Relaxed structures: β-Al0.25Ga1.75O3/β-Al1.25Ga0.75O3 on β-AlIn0.25Ga0.75O3(−201)

Each layer is strained to the substrate's lattice, and an alloy is one ordered cell. In a superlattice, the layers' middles were held while the interfaces relaxed.

A superlattice of the two layers (Al18Ga30O72), relaxed in r2SCAN:
120
Lattice="14.7206 0 0 0 3.021 0 5.8459 0 27.5736" pbc="T T T"
Al 9.676 0 0.007
Al 2.38 1.51 0.023
Ga 12.355 1.51 0.033
Al 5.014 0 0.053
O 3.331 0 1.002
O 13.056 0 1.034
O 5.684 1.51 0.994
O 10.604 1.51 1.012
O 8.238 0 1.21
O 0.922 1.51 1.209
Ga 14.743 0 1.777
Ga 7.351 1.51 1.788
Ga 3.455 0 2.868
Ga 10.741 1.51 2.884
O 2.589 1.51 3.44
O 9.875 0 3.472
O 5.124 0 3.625
O 14.843 0 3.644
O 12.415 1.51 3.639
O 7.534 1.51 3.657
Ga 5.787 1.51 4.644
Al 8.449 0 4.672
Ga 13.086 0 4.652
Ga 1.091 1.51 4.683
O 9.095 1.51 5.629
O 1.765 0 5.688
O 6.783 0 5.656
O 14.062 1.51 5.69
O 11.606 0 5.9
O 4.299 1.51 5.886
Ga 3.424 0 6.46
Ga 10.728 1.51 6.469
Ga 6.88 0 7.521
Ga 14.166 1.51 7.556
O 13.296 0 8.139
O 6.008 1.51 8.094
O 3.544 0 8.32
O 8.548 0 8.286
O 10.95 1.51 8.331
O 15.842 1.51 8.305
Al 11.866 0 9.334
Ga 16.508 0 9.323
Ga 4.517 1.51 9.347
Ga 9.208 1.51 9.312
O 10.198 0 10.323
O 12.511 1.51 10.287
O 5.191 0 10.355
O 2.766 1.51 10.351
O 7.716 1.51 10.536
O 15.027 0 10.559
Ga 6.854 0 11.127
Ga 14.145 1.51 11.115
Ga 10.25 0 12.187
Ga 2.886 1.51 12.213
O 16.726 0 12.79
O 9.372 1.51 12.754
O 4.58 1.51 12.939
O 7.033 0 12.985
O 11.919 0 12.954
O 14.346 1.51 12.975
Ga 5.272 0 13.943
Al 15.266 0 13.959
Al 7.972 1.51 13.997
Ga 12.582 1.51 13.973
O 8.673 0 14.922
O 15.925 1.51 14.916
O 13.598 0 14.953
O 6.292 1.51 14.959
O 3.761 0 15.163
O 11.051 1.51 15.201
Al 10.256 0 15.713
Ga 17.58 1.51 15.703
Ga 13.705 0 16.815
Ga 6.346 1.51 16.823
O 12.794 1.51 17.334
O 5.432 0 17.363
O 10.386 0 17.515
O 15.363 0 17.599
O 8.029 1.51 17.566
O 17.721 1.51 17.569
Al 3.966 0 18.532
Al 8.719 0 18.488
Al 11.37 1.51 18.538
Al 16.027 1.51 18.539
O 12.093 0 19.462
O 16.997 0 19.49
O 4.648 1.51 19.474
O 9.684 1.51 19.472
O 7.249 0 19.667
O 14.526 1.51 19.712
Al 13.707 0 20.225
Ga 6.336 1.51 20.217
Ga 9.777 1.51 21.344
Ga 17.135 0 21.352
O 8.867 0 21.89
O 16.228 1.51 21.87
O 13.82 0 22.032
O 18.796 0 22.128
O 6.441 1.51 22.087
O 11.458 1.51 22.091
Al 12.151 0 23.01
Al 7.404 0 23.061
Al 14.799 1.51 23.065
Al 19.461 1.51 23.063
O 5.717 0 24.018
O 15.522 0 23.986
O 8.087 1.51 24.007
O 13.114 1.51 24.003
O 10.682 0 24.199
O 17.962 1.51 24.254
Al 17.13 0 24.752
Ga 9.775 1.51 24.762
Ga 5.903 0 25.879
Ga 13.189 1.51 25.878
O 12.29 0 26.428
O 19.725 1.51 26.408
O 17.185 0 26.559
O 9.901 1.51 26.635
O 7.561 0 26.658
O 14.849 1.51 26.651
